Relaxed point defects in PbRb2Br4 (Pbca)

Each is one defect in a periodic cell, named by the atoms that it adds and removes. Nearby atoms may have rearranged, and its site needn't be the most stable one. Unless it was free, the lattice is the bulk crystal's, which may come from another functional.

One Br vacancy (Br31Pb8Rb16, charge +1), relaxed in r2SCAN+rVV10:
55
Lattice="7.0039 -8.7962 0 -7.0039 -8.7962 0 0 0 -17.7104" pbc="T T T"
Br 1.02 -6.027 -17.299
Br 2.495 -10.377 -17.152
Br 1.027 -14.914 -17.015
Br -4.576 -10.373 -16.975
Rb 0.311 -12.226 -14.986
Rb -3.534 -7.76 -15.002
Rb 2.935 -7.778 -15.008
Rb 0.351 -3.643 -15.039
Br -3.014 -13.381 -14.758
Br -2.982 -4.415 -14.765
Br -0.369 -8.886 -14.724
Br -4.122 -8.964 -11.906
Br 3.198 -8.916 -11.885
Br 0.458 -13.338 -11.826
Br 0.481 -4.545 -11.842
Rb -3.218 -12.26 -11.556
Rb 3.758 -12.288 -11.51
Rb -0.185 -7.869 -11.497
Rb -0.32 -16.609 -11.428
Br -1.058 -10.395 -9.464
Br -2.463 -6.058 -9.433
Br 4.501 -6.003 -9.381
Br -1.02 -1.635 -9.405
Pb -3.552 -8.807 -8.902
Pb 0.006 -4.421 -8.854
Pb -0.035 -13.175 -8.841
Pb 3.516 -8.806 -8.83
Br -4.538 -11.598 -8.314
Br 2.45 -11.572 -8.305
Br 1.036 -7.2 -8.269
Br 1.001 -15.956 -8.246
Rb 0.246 -9.74 -6.204
Rb -3.783 -5.331 -6.181
Rb 3.196 -5.335 -6.152
Rb 0.308 -0.961 -6.166
Br -0.503 -13.046 -5.883
Br -3.076 -8.679 -5.936
Br 4.02 -8.659 -5.889
Br -0.481 -4.264 -5.906
Br 2.987 -13.08 -2.954
Br 0.421 -8.694 -2.988
Br -6.427 -8.634 -2.862
Br 3.019 -4.241 -2.948
Rb -0.322 -5.342 -2.754
Rb -0.329 -14.089 -2.699
Rb -3.095 -9.759 -2.748
Rb 3.703 -9.749 -2.72
Br -2.499 -7.186 -0.598
Br 4.538 -7.183 -0.567
Br -1.05 -2.798 -0.567
Br -1.032 -11.603 -0.497
Pb -6.985 -8.817 -0.147
Pb -3.513 -13.176 -0.01
Pb 3.461 -13.2 -0.017
Pb -0.01 -8.817 -0.047

One Br vacancy (Br31Pb8Rb16, charge -1), relaxed in r2SCAN+rVV10:
55
Lattice="7.0039 -8.7962 0 -7.0039 -8.7962 0 0 0 -17.7104" pbc="T T T"
Pb 0.088 -8.912 -17.587
Pb 3.405 -4.447 -17.444
Br 2.623 -10.446 -17.171
Br 0.867 -5.993 -16.998
Br -4.725 -10.675 -16.79
Rb -0.918 -2.727 -16.544
Rb 0.401 -12.807 -15.091
Rb 3.399 -7.896 -15.053
Br 0.04 -16.602 -14.985
Rb -3.494 -8.186 -14.843
Br -3.219 -4.765 -14.828
Br -2.905 -13.473 -14.595
Br -0.216 -9.306 -14.627
Br 3.155 -9.045 -11.869
Br 0.549 -13.334 -11.765
Br 0.311 -4.612 -11.784
Rb -0.252 -16.674 -11.566
Rb 3.873 -12.416 -11.579
Br -3.987 -9.005 -11.643
Rb -3.385 -12.352 -11.485
Rb -0.264 -7.988 -11.498
Br -1.068 -10.538 -9.357
Br 4.544 -6.107 -9.388
Br -1.016 -1.631 -9.379
Br -2.58 -6.15 -9.295
Pb 0.045 -13.285 -8.84
Pb 3.528 -8.904 -8.85
Pb -0.133 -4.492 -8.817
Pb -3.58 -8.933 -8.657
Br 1.005 -7.249 -8.337
Br -4.663 -11.694 -8.222
Br 2.524 -11.693 -8.193
Br 0.929 -16.163 -8.043
Rb 0.355 -9.75 -6.103
Rb 3.067 -5.434 -6.124
Br -0.746 -12.948 -6.022
Br 3.926 -8.72 -5.89
Rb -3.932 -5.581 -5.921
Br -0.556 -4.504 -5.858
Br -2.991 -8.953 -5.731
Rb 0.219 -1.095 -5.673
Br -5.782 -7.427 -3.309
Br 2.882 -12.607 -3.062
Br 0.414 -8.737 -2.856
Rb -0.474 -13.484 -2.82
Br 3.02 -4.695 -2.838
Rb 3.8 -9.373 -2.556
Rb -0.505 -5.409 -2.569
Rb -3.788 -10.089 -2.502
Br -0.229 -2.108 -2.184
Br -2.67 -7.51 -0.5
Br 5.125 -6.99 -0.471
Pb 1.037 -16.239 -0.306
Pb 3.125 -13.581 -0.256
Br -1.13 -11.55 -0.244

One Rb vacancy (Br32Pb8Rb15, charge -1), relaxed in r2SCAN+rVV10:
55
Lattice="7.0039 -8.7962 0 -7.0039 -8.7962 0 0 0 -17.7104" pbc="T T T"
Pb 3.502 -13.188 -17.695
Pb 0.001 -8.793 -17.687
Pb 0.008 -0.01 -17.703
Br 1.014 -14.783 -17.173
Br -4.496 -10.393 -17.156
Br 2.503 -10.38 -17.099
Br 1.036 -6.015 -17.135
Rb 0.29 -12.235 -14.997
Rb 0.327 -3.443 -14.979
Rb -3.942 -7.827 -14.94
Rb 3.286 -7.837 -14.897
Br -3.039 -13.282 -14.776
Br -0.557 -8.915 -14.781
Br 6.547 -8.941 -14.823
Br -2.998 -4.535 -14.749
Br -3.742 -8.999 -11.851
Br 0.466 -13.189 -11.815
Br 2.759 -9.058 -11.807
Br 0.538 -4.623 -11.828
Rb -3.134 -12.304 -11.536
Rb 3.797 -12.254 -11.535
Rb -0.396 -7.907 -11.518
Br -0.97 -1.617 -9.523
Br -2.495 -6.006 -9.392
Br 4.526 -5.958 -9.353
Br -1.061 -10.426 -9.306
Pb 3.584 -8.775 -8.967
Pb 0.027 -13.245 -8.908
Pb -3.571 -8.792 -8.895
Pb -0.003 -4.382 -8.884
Br -4.554 -11.579 -8.279
Br 2.492 -11.536 -8.298
Br 1.05 -7.199 -8.304
Br 1.009 -15.977 -8.171
Rb 0.319 -9.736 -6.182
Rb -3.813 -5.326 -6.173
Rb 3.22 -5.347 -6.182
Rb 0.241 -0.975 -6.214
Br -0.479 -13.039 -5.865
Br 3.97 -8.668 -5.906
Br -2.981 -8.641 -5.897
Br -0.494 -4.282 -5.88
Br 3.023 -13.061 -2.955
Br -6.528 -8.674 -3.035
Br 0.497 -8.668 -2.967
Br 2.999 -4.267 -2.975
Rb -0.297 -14.157 -2.718
Rb -3.206 -9.735 -2.735
Rb 3.815 -9.739 -2.721
Rb -0.31 -5.364 -2.708
Br -1.015 -11.584 -0.575
Br -2.494 -7.189 -0.56
Br 4.517 -7.196 -0.567
Br -1.013 -2.796 -0.563
Pb -3.5 -13.194 -0.011

One Pb vacancy (Br32Pb7Rb16, charge -2), relaxed in r2SCAN+rVV10:
55
Lattice="7.0039 -8.7962 0 -7.0039 -8.7962 0 0 0 -17.7104" pbc="T T T"
Br 1.019 -14.685 -17.16
Br -4.645 -10.538 -17.123
Br 2.458 -10.406 -17.038
Br 1.102 -6.123 -16.977
Rb -4.175 -7.94 -15.169
Rb 3.729 -7.907 -15.175
Rb 0.273 -12.235 -15.07
Rb 0.21 -3.428 -15.138
Br -0.865 -9.057 -14.825
Br -2.935 -13.366 -14.7
Br -3.001 -4.687 -14.709
Br 6.678 -9.101 -14.27
Br 2.852 -8.911 -11.89
Br 0.496 -13.206 -11.778
Br 0.518 -4.547 -11.838
Rb 3.842 -12.183 -11.662
Br -3.891 -8.848 -11.735
Rb -0.426 -7.824 -11.75
Rb -3.183 -12.189 -11.606
Rb -0.16 -16.529 -11.377
Br -1.06 -1.637 -9.515
Br -0.959 -10.358 -9.416
Br -2.482 -5.957 -9.425
Br 4.487 -6.011 -9.4
Pb 3.418 -8.807 -8.943
Pb 0.017 -4.437 -8.908
Pb -0.014 -13.157 -8.808
Pb -3.415 -8.786 -8.771
Br -4.485 -11.582 -8.315
Br 2.485 -11.636 -8.287
Br 0.961 -7.237 -8.299
Br 1.061 -15.958 -8.2
Rb 0.161 -1.066 -6.34
Rb 3.185 -5.404 -6.11
Rb 0.429 -9.77 -5.963
Br 3.894 -8.745 -5.979
Rb -3.842 -5.413 -6.05
Br -0.517 -13.047 -5.879
Br -0.494 -4.388 -5.936
Br -2.851 -8.686 -5.824
Br -6.678 -8.48 -3.454
Br 2.999 -12.898 -3.008
Br 2.944 -4.232 -3.014
Br 0.874 -8.538 -2.889
Rb -0.216 -14.158 -2.578
Rb -0.263 -5.364 -2.647
Rb -3.741 -9.69 -2.532
Rb 4.181 -9.646 -2.546
Br -1.104 -11.469 -0.734
Br -2.452 -7.188 -0.685
Br 4.653 -7.055 -0.579
Br -1.005 -2.906 -0.567
Pb 0.002 -8.799 -0.003
Pb -3.497 -4.398 -0.007
Pb 3.502 -4.4 0.001

One Pb vacancy (Br32Pb7Rb16, charge -1, atomic moments summing to 0.8 μB), relaxed in r2SCAN+rVV10:
55
Lattice="7.0039 -8.7962 0 -7.0039 -8.7962 0 0 0 -17.7104" pbc="T T T"
Br 1.089 -14.6 -17.355
Br -5.003 -10.612 -17.437
Br 2.48 -10.432 -17.059
Br 1.162 -6.156 -17.03
Rb -4.188 -8.093 -15.277
Rb 0.214 -12.243 -15.067
Rb 3.628 -7.888 -15.031
Rb 0.296 -3.522 -14.984
Br -0.838 -9.032 -14.843
Br -3.049 -4.748 -14.811
Br -3.07 -13.235 -14.709
Br 6.656 -9.113 -14.385
Br 2.848 -8.973 -11.862
Br 0.479 -13.249 -11.84
Br -3.866 -8.863 -11.788
Br 0.527 -4.595 -11.781
Rb 3.82 -12.245 -11.663
Rb -0.418 -7.869 -11.696
Rb -3.186 -12.209 -11.533
Rb -0.124 -16.589 -11.417
Br -1.064 -1.636 -9.517
Br -0.97 -10.38 -9.394
Br -2.488 -5.967 -9.408
Br 4.527 -6.036 -9.422
Pb 0.011 -13.17 -8.852
Pb 3.439 -8.812 -8.923
Pb -0.007 -4.424 -8.863
Pb -3.436 -8.781 -8.791
Br -4.524 -11.558 -8.293
Br 2.492 -11.627 -8.305
Br 0.974 -7.214 -8.322
Br 1.067 -15.958 -8.197
Rb 0.129 -1.004 -6.298
Rb 3.188 -5.385 -6.183
Rb -3.818 -5.351 -6.051
Rb 0.421 -9.725 -6.019
Br -0.526 -12.998 -5.935
Br 3.87 -8.73 -5.927
Br -2.845 -8.622 -5.852
Br -0.476 -4.345 -5.876
Br -6.652 -8.477 -3.332
Br 3.075 -4.362 -3.005
Br 3.047 -12.838 -2.905
Br 0.84 -8.562 -2.872
Rb -0.296 -14.069 -2.732
Rb -3.626 -9.707 -2.681
Rb -0.209 -5.351 -2.648
Rb 4.193 -9.496 -2.441
Br -1.161 -11.439 -0.682
Br -2.478 -7.157 -0.659
Br -1.085 -2.992 -0.363
Br 5.008 -6.983 -0.275
Pb -0.001 -8.797 -0.003
Pb -3.501 -4.396 -0.004
Pb 3.503 -4.401 -0.001

One interstitial Br atom (Br33Pb8Rb16, charge +1), loosely relaxed in r2SCAN+rVV10:
57
Lattice="7.0039 -8.7962 0 -7.0039 -8.7962 0 0 0 -17.7104" pbc="T T T"
Br 1.184 -5.967 -17.328
Br -4.559 -10.507 -17.196
Br 2.557 -10.184 -17.195
Br 1.066 -15.049 -17.093
Br -0.854 -14.079 -15.658
Rb 0.184 -3.635 -15.071
Rb -3.731 -7.976 -15.002
Rb 3.289 -7.663 -15.013
Br 6.447 -9.129 -14.788
Br -0.37 -8.443 -14.812
Br -3.106 -4.557 -14.802
Br -2.955 -13.063 -14.552
Rb 1.019 -11.424 -14.351
Br 2.797 -9.248 -12.032
Br 0.558 -4.541 -11.852
Br 0.57 -13.465 -11.81
Br -3.852 -8.954 -11.824
Rb -0.134 -16.755 -11.604
Rb 3.938 -12.422 -11.522
Rb -0.332 -7.812 -11.509
Rb -3.22 -12.249 -11.324
Br 4.57 -6.19 -9.539
Br -1.022 -1.626 -9.478
Br -0.95 -10.421 -9.435
Br -2.417 -6.062 -9.331
Pb 3.437 -8.908 -9.011
Pb 0.015 -13.259 -8.891
Pb -3.439 -8.827 -8.812
Pb 0.034 -4.415 -8.834
Br 2.481 -11.69 -8.355
Br 1.073 -16.014 -8.311
Br 1.05 -7.189 -8.291
Br -4.505 -11.598 -8.215
Rb 0.328 -9.786 -6.197
Rb -3.799 -5.358 -6.167
Rb 3.277 -5.43 -6.223
Rb 0.284 -0.941 -6.203
Br 3.966 -8.763 -6.078
Br -0.471 -13.097 -5.923
Br -2.954 -8.644 -5.888
Br -0.507 -4.24 -5.926
Br 2.975 -13.079 -2.982
Br -6.501 -8.789 -2.96
Br 0.522 -8.608 -3.019
Br 3.049 -4.225 -2.999
Rb 3.792 -9.781 -2.885
Rb -0.257 -14.229 -2.811
Rb -0.317 -5.367 -2.802
Rb -3.154 -9.668 -2.715
Br 4.576 -7.225 -0.803
Br -0.895 -11.54 -0.733
Br -1.112 -2.958 -0.61
Br -2.57 -7.057 -0.528
Pb -3.357 -13.178 -0.223
Pb 0.017 -8.705 -0.087
Pb -0.128 -0.251 -0.058
Pb 3.393 -13.056 -0.043

One interstitial Br atom (Br33Pb8Rb16, charge -1), relaxed in r2SCAN+rVV10:
57
Lattice="7.0039 -8.7962 0 -7.0039 -8.7962 0 0 0 -17.7104" pbc="T T T"
Br -4.451 -10.503 -17.28
Br 1.015 -6.157 -17.271
Br 1.186 -14.79 -16.915
Pb -3.286 -4.303 -16.91
Rb 3.164 -8.199 -15.281
Rb -0.103 -12.399 -15.046
Rb -3.801 -8.158 -15.046
Rb 0.579 -3.437 -14.992
Br -0.487 -9.169 -14.848
Br 6.607 -8.954 -14.789
Br 3.784 -4.791 -14.774
Br 3.076 -11.477 -14.606
Br -1.899 -5.588 -14.576
Br 3.076 -8.796 -11.853
Br 0.453 -13.356 -11.788
Br -4.082 -9.073 -11.848
Rb -0.303 -7.717 -11.822
Br 0.631 -4.43 -11.754
Rb -0.355 -16.652 -11.604
Rb -3.089 -12.338 -11.589
Rb 3.897 -12.326 -11.602
Br -0.953 -10.329 -9.552
Br -2.413 -6.063 -9.487
Br -0.997 -1.582 -9.435
Br 4.544 -6.032 -9.35
Pb -3.461 -8.822 -8.937
Pb 3.476 -8.799 -8.935
Pb 0.042 -4.38 -8.86
Pb -0.006 -13.182 -8.831
Br 2.504 -11.627 -8.36
Br 1.066 -15.938 -8.331
Br -4.459 -11.612 -8.316
Br 1.03 -7.176 -8.318
Rb 0.326 -9.764 -6.225
Rb -3.697 -5.347 -6.207
Rb 0.357 -0.932 -6.209
Rb 3.201 -5.363 -6.108
Br -2.992 -8.694 -5.979
Br 4.037 -8.657 -5.984
Br -0.402 -4.255 -5.892
Br -0.468 -13.079 -5.826
Br 3.3 -13.064 -3.055
Br 0.363 -8.606 -3.099
Br -6.428 -8.718 -3.018
Br 2.759 -4.191 -2.995
Rb 3.957 -9.786 -2.865
Rb -3.13 -9.766 -2.792
Rb 0.195 -14.135 -2.587
Rb -0.497 -5.304 -2.624
Br -1.132 -11.726 -0.672
Br 4.688 -7.188 -0.746
Br -2.633 -7.209 -0.615
Br -0.999 -2.684 -0.369
Pb 3.444 -4.546 -0.152
Br 2.299 -10.427 -0.133
Pb -0.166 -8.849 -0.124
Pb -6.862 -8.783 -0.02

One interstitial Rb atom (Br32Pb8Rb17, charge +1), loosely relaxed in r2SCAN+rVV10:
57
Lattice="7.0039 -8.7962 0 -7.0039 -8.7962 0 0 0 -17.7104" pbc="T T T"
Pb 3.464 -4.391 -17.663
Pb 3.341 -13.073 -17.557
Pb -0.078 -0.169 -17.631
Pb -0.051 -8.906 -17.517
Br 1.086 -15.031 -17.307
Br 1.16 -6.19 -16.98
Br 2.496 -10.223 -16.938
Rb -3.891 -8.028 -14.975
Rb 0.282 -12.425 -14.943
Rb 3.403 -7.733 -14.854
Rb 0.132 -3.663 -14.937
Br -3.144 -13.103 -14.717
Br -0.647 -9.148 -14.65
Br 6.696 -9.061 -14.647
Br -3.251 -4.604 -14.643
Br 3.018 -8.886 -11.772
Br 0.503 -4.519 -11.752
Br 0.42 -13.242 -11.682
Br -3.993 -8.794 -11.659
Rb -0.326 -7.83 -11.561
Rb -0.278 -16.579 -11.462
Rb 3.748 -12.204 -11.492
Rb -3.234 -12.125 -11.477
Br -2.468 -5.928 -9.355
Br 4.512 -5.928 -9.392
Br -1.025 -1.569 -9.428
Br -1.07 -10.296 -9.341
Pb 3.52 -8.726 -8.854
Pb -0.077 -13.088 -8.784
Pb -3.533 -8.682 -8.753
Pb 0.015 -4.339 -8.831
Br 1.023 -7.13 -8.401
Br 2.408 -11.468 -8.313
Br -4.532 -11.47 -8.196
Br 0.986 -15.85 -8.092
Rb 0.384 -9.523 -6.186
Rb 3.115 -5.368 -6.224
Rb -3.712 -5.119 -6.207
Rb 0.136 -0.961 -6.202
Br 3.862 -8.668 -5.817
Br -0.403 -4.312 -5.818
Br -0.642 -12.804 -5.745
Br -3.012 -8.468 -5.698
Rb -2.245 -10.819 -3.431
Br -0.072 -0.116 -2.991
Br 2.913 -13.123 -2.924
Br 0.311 -8.66 -2.871
Br 3.04 -4.774 -2.931
Rb -0.501 -14.369 -2.729
Rb 3.589 -9.676 -2.565
Rb -4.029 -7.711 -2.598
Rb -0.272 -5.317 -2.596
Br -0.88 -11.838 -0.461
Br -1.076 -2.933 -0.376
Br 4.561 -7.15 -0.347
Br -4.319 -10.158 -0.077
Br -2.207 -6.802 -0.076

One interstitial Pb atom (Br32Pb9Rb16, charge +2), relaxed in r2SCAN+rVV10:
57
Lattice="7.0039 -8.7962 0 -7.0039 -8.7962 0 0 0 -17.7104" pbc="T T T"
Pb 3.434 -4.399 -17.7
Pb 6.775 -9.051 -17.569
Pb 0.089 -8.983 -17.568
Br 1.162 -15.225 -17.486
Pb 3.404 -13.123 -17.52
Br 1.133 -6.194 -17.085
Br 2.659 -10.278 -16.935
Rb -3.802 -8.218 -15.002
Rb 0.263 -12.398 -14.911
Rb 0.134 -3.749 -14.932
Br -3.214 -13 -14.753
Rb 3.301 -7.668 -14.815
Br 6.716 -9.115 -14.661
Br -0.467 -9.046 -14.682
Br -3.245 -4.754 -14.697
Br 3.065 -8.871 -11.757
Br 0.418 -13.187 -11.69
Br 0.48 -4.49 -11.743
Br -3.999 -8.753 -11.561
Rb -0.304 -16.525 -11.479
Rb 3.782 -12.199 -11.524
Rb -3.263 -12.113 -11.457
Rb -0.263 -7.815 -11.511
Br -2.448 -5.905 -9.354
Br 4.522 -5.885 -9.394
Br -1.004 -1.526 -9.447
Br -1.082 -10.246 -9.309
Pb -0.072 -13.035 -8.794
Pb 3.558 -8.689 -8.843
Pb -3.534 -8.627 -8.753
Pb 0.012 -4.292 -8.81
Br 2.429 -11.418 -8.366
Br 1.044 -7.074 -8.353
Br 0.982 -15.821 -8.165
Br -4.527 -11.408 -8.185
Rb -3.781 -5.067 -6.262
Rb 0.462 -9.507 -6.199
Rb 3.154 -5.306 -6.239
Rb 0.184 -0.885 -6.217
Br 3.924 -8.604 -5.797
Br -0.489 -4.201 -5.821
Br -0.624 -12.711 -5.748
Br -3.386 -8.257 -5.11
Rb -2.209 -10.788 -3.348
Br -6.968 -8.806 -2.977
Br 2.815 -13.475 -2.92
Br 0.503 -8.813 -2.871
Br 3.005 -4.714 -2.939
Rb -0.65 -14.331 -2.818
Rb -0.248 -5.505 -2.761
Rb 3.726 -9.812 -2.64
Pb -4.31 -7.622 -2.307
Br -1.051 -3.085 -0.498
Br -0.837 -11.884 -0.411
Br -4.374 -10.104 -0.301
Br 4.527 -7.157 -0.35
Br -2.199 -6.959 -0.298

One interstitial Pb atom (Br32Pb9Rb16, charge +1, atomic moments summing to 0.4 μB), relaxed in r2SCAN+rVV10:
57
Lattice="7.0039 -8.7962 0 -7.0039 -8.7962 0 0 0 -17.7104" pbc="T T T"
Br -4.245 -10.263 -17.704
Pb -0.026 -8.927 -17.61
Pb -6.981 -8.812 -17.645
Pb 3.285 -13.077 -17.459
Br 1.18 -6.192 -17.141
Br 2.494 -10.219 -16.939
Br 0.957 -14.843 -16.76
Rb 0.259 -3.653 -15.024
Rb -3.866 -7.993 -14.916
Rb 3.394 -7.711 -14.873
Rb 0.229 -12.173 -14.816
Br -3.147 -13.087 -14.743
Br 6.68 -9.099 -14.713
Br -0.561 -8.908 -14.706
Br -3.098 -4.528 -14.662
Br 2.981 -8.889 -11.786
Br 0.451 -4.474 -11.773
Br 0.438 -13.209 -11.66
Br -3.98 -8.819 -11.7
Rb -0.247 -16.549 -11.528
Rb 3.772 -12.198 -11.486
Rb -3.269 -12.149 -11.481
Rb -0.342 -7.786 -11.546
Br -1.021 -1.523 -9.485
Br -1.067 -10.263 -9.354
Br -2.485 -5.948 -9.36
Br 4.528 -5.947 -9.419
Pb 3.518 -8.725 -8.867
Pb -0.087 -13.055 -8.763
Pb -3.543 -8.694 -8.754
Pb -0.024 -4.322 -8.837
Br 1.035 -7.075 -8.402
Br -4.532 -11.514 -8.256
Br 2.423 -11.475 -8.288
Br 0.976 -15.819 -8.168
Rb 0.198 -0.941 -6.311
Rb 0.36 -9.474 -6.219
Rb 3.134 -5.345 -6.227
Rb -3.756 -5.19 -6.205
Br 3.912 -8.637 -5.841
Br -3.072 -8.492 -5.762
Br -0.456 -4.263 -5.824
Br -0.649 -12.733 -5.737
Rb -2.254 -10.71 -3.424
Br 0.047 -0.216 -3.121
Br 2.847 -13.7 -2.863
Br 0.489 -8.711 -2.895
Br 3.025 -4.687 -2.939
Rb -0.556 -14.452 -2.841
Rb 3.707 -9.851 -2.639
Rb -0.321 -5.381 -2.625
Pb -4.329 -7.874 -2.022
Br -0.805 -11.866 -0.54
Br 4.581 -7.257 -0.447
Br -1.131 -2.854 -0.434
Br -2.306 -6.874 -0.096
Pb -3.436 -13.252 -0.008

Br in place of one Rb atom (Br33Pb8Rb15, charge +2), loosely relaxed in r2SCAN+rVV10:
56
Lattice="7.0039 -8.7962 0 -7.0039 -8.7962 0 0 0 -17.7104" pbc="T T T"
Pb -3.523 -13.136 -17.701
Pb 3.515 -13.147 -17.685
Pb 0.013 -8.744 -17.688
Br 1.051 -14.793 -17.181
Br 1.051 -5.978 -17.178
Br -4.549 -10.333 -17.105
Br 2.487 -10.349 -17.147
Rb 0.27 -12.222 -15.074
Rb -3.798 -7.783 -14.913
Rb 3.17 -7.813 -14.862
Rb 0.36 -3.485 -14.942
Br -3.092 -13.25 -14.771
Br -0.45 -8.877 -14.766
Br -3.006 -4.454 -14.752
Br 6.565 -8.788 -14.539
Br 0.049 -15.474 -13.142
Br 0.419 -13.275 -11.842
Br 2.811 -9.148 -11.725
Br -3.769 -9.004 -11.749
Br 0.43 -4.644 -11.736
Rb -3.243 -12.387 -11.543
Rb 3.942 -12.349 -11.541
Rb -0.384 -7.985 -11.524
Br -1.031 -1.686 -9.304
Br -1.099 -10.524 -9.25
Br -2.439 -6.104 -9.232
Br 4.536 -6.03 -9.241
Pb -3.556 -8.866 -8.884
Pb 3.568 -8.844 -8.944
Pb -0.013 -4.452 -8.83
Pb -0.032 -13.32 -8.713
Br 1.034 -16.069 -8.408
Br -4.596 -11.64 -8.39
Br 2.424 -11.611 -8.42
Br 1.099 -7.235 -8.412
Rb 0.308 -9.713 -6.132
Rb 3.152 -5.374 -6.082
Rb -3.798 -5.343 -6.103
Rb 0.29 -0.951 -6.096
Br -3.093 -8.739 -5.957
Br 3.932 -8.741 -5.99
Br -0.447 -13.119 -5.893
Br -0.426 -4.337 -5.928
Br 3.064 -13.02 -2.928
Br -6.543 -8.613 -2.895
Br 0.445 -8.602 -2.949
Br 3.038 -4.198 -2.935
Rb -3.18 -9.659 -2.672
Rb 3.766 -9.665 -2.685
Rb -0.31 -5.265 -2.653
Rb -0.291 -14.047 -2.631
Br -1.057 -11.506 -0.501
Br -2.46 -7.142 -0.475
Br 4.528 -7.138 -0.471
Br -1.029 -2.735 -0.443
Pb 0.017 -17.531 -0.052

Br in place of one Rb atom (Br33Pb8Rb15, charge -2), loosely relaxed in r2SCAN+rVV10:
56
Lattice="7.0039 -8.7962 0 -7.0039 -8.7962 0 0 0 -17.7104" pbc="T T T"
Pb -0.104 -8.798 -17.683
Pb -3.488 -4.423 -17.679
Pb -0.02 -0.043 -17.641
Br 2.432 -10.428 -17.157
Br 0.93 -6.023 -17.194
Br 1.024 -14.828 -17.125
Br -4.518 -10.327 -17.053
Rb 0.163 -12.269 -15.077
Rb 3.13 -7.889 -14.932
Rb 0.347 -3.483 -14.919
Br -3.16 -13.351 -14.837
Br 6.411 -9.005 -14.788
Br -0.602 -8.833 -14.807
Br -2.944 -4.52 -14.778
Rb -4.153 -7.717 -14.643
Br -0.103 -11.622 -11.929
Br -3.652 -9.249 -11.815
Br 2.959 -9.079 -11.832
Br 0.343 -4.847 -11.815
Br 1.516 -14.917 -11.689
Rb -3.42 -12.451 -11.515
Rb 3.873 -12.377 -11.546
Rb -0.345 -8.271 -11.324
Br 4.716 -6.108 -9.71
Pb 0.261 -13.406 -9.618
Br -0.829 -1.615 -9.582
Br -2.506 -6.228 -9.247
Pb 3.756 -8.862 -9.03
Pb -3.819 -8.86 -8.859
Br -1.362 -10.393 -8.83
Pb -0.089 -4.506 -8.79
Br 2.503 -11.519 -8.477
Br 1.267 -7.101 -8.26
Br 2.354 -3.009 -8.208
Br 0.777 -15.915 -7.888
Rb 3.826 -5.393 -6.376
Rb 0.394 -9.628 -6.169
Rb -4.012 -5.253 -6.179
Rb 0.313 -1.073 -6.142
Br 4.043 -8.771 -5.902
Br -0.753 -4.247 -5.876
Br -3.15 -8.612 -5.841
Br -0.23 -12.842 -5.629
Br 2.925 -4.339 -3.087
Br -6.567 -8.737 -2.963
Br 3.065 -13.062 -2.913
Br 0.501 -8.658 -2.943
Rb -3.229 -9.816 -2.767
Rb -0.392 -5.387 -2.774
Rb 3.808 -9.736 -2.707
Rb -0.233 -14.196 -2.649
Br -1.113 -11.62 -0.598
Br -2.564 -7.233 -0.632
Br 4.476 -7.159 -0.543
Br -1.008 -2.822 -0.545
Pb 3.376 -4.4 -0.087

Br in place of one Rb atom (Br33Pb8Rb15, charge +1, atomic moments summing to 0.8 μB), loosely relaxed in r2SCAN+rVV10:
56
Lattice="7.0039 -8.7962 0 -7.0039 -8.7962 0 0 0 -17.7104" pbc="T T T"
Pb -3.524 -13.132 -17.701
Pb 3.51 -13.142 -17.686
Pb 0.011 -8.744 -17.691
Br 1.045 -14.791 -17.161
Br 1.041 -5.973 -17.155
Br -4.538 -10.328 -17.084
Br 2.497 -10.339 -17.114
Rb 0.26 -12.207 -15.081
Rb -3.778 -7.775 -14.926
Rb 3.156 -7.797 -14.864
Rb 0.354 -3.466 -14.947
Br -3.087 -13.245 -14.753
Br -0.451 -8.872 -14.749
Br -3.002 -4.456 -14.738
Br 6.55 -8.79 -14.541
Br 0.054 -15.471 -13.156
Br 0.427 -13.275 -11.854
Br 2.792 -9.158 -11.755
Br -3.761 -9.019 -11.794
Br 0.438 -4.653 -11.767
Rb -3.254 -12.377 -11.518
Rb 3.948 -12.334 -11.526
Rb -0.385 -7.976 -11.507
Br -0.997 -1.674 -9.353
Br -1.073 -10.531 -9.292
Br -2.464 -6.094 -9.279
Br 4.522 -6.023 -9.266
Pb -3.56 -8.867 -8.893
Pb 3.573 -8.849 -8.947
Pb -0.01 -4.45 -8.827
Pb -0.031 -13.326 -8.707
Br 2.445 -11.618 -8.375
Br 1.073 -7.252 -8.372
Br 1.018 -16.063 -8.32
Br -4.576 -11.644 -8.33
Rb 0.306 -9.73 -6.147
Rb -3.788 -5.362 -6.115
Rb 3.147 -5.395 -6.092
Rb 0.286 -0.973 -6.111
Br 3.942 -8.742 -5.954
Br -0.463 -13.112 -5.878
Br -3.073 -8.735 -5.926
Br -0.436 -4.338 -5.892
Br 0.448 -8.602 -2.972
Br 3.024 -4.194 -2.951
Br 3.049 -13.013 -2.945
Br -6.524 -8.606 -2.911
Rb -3.174 -9.671 -2.669
Rb 3.749 -9.673 -2.674
Rb -0.287 -14.056 -2.631
Rb -0.304 -5.276 -2.641
Br -1.046 -11.515 -0.524
Br -2.474 -7.138 -0.508
Br 4.521 -7.135 -0.508
Br -1.024 -2.732 -0.47
Pb 0.017 -17.53 -0.056
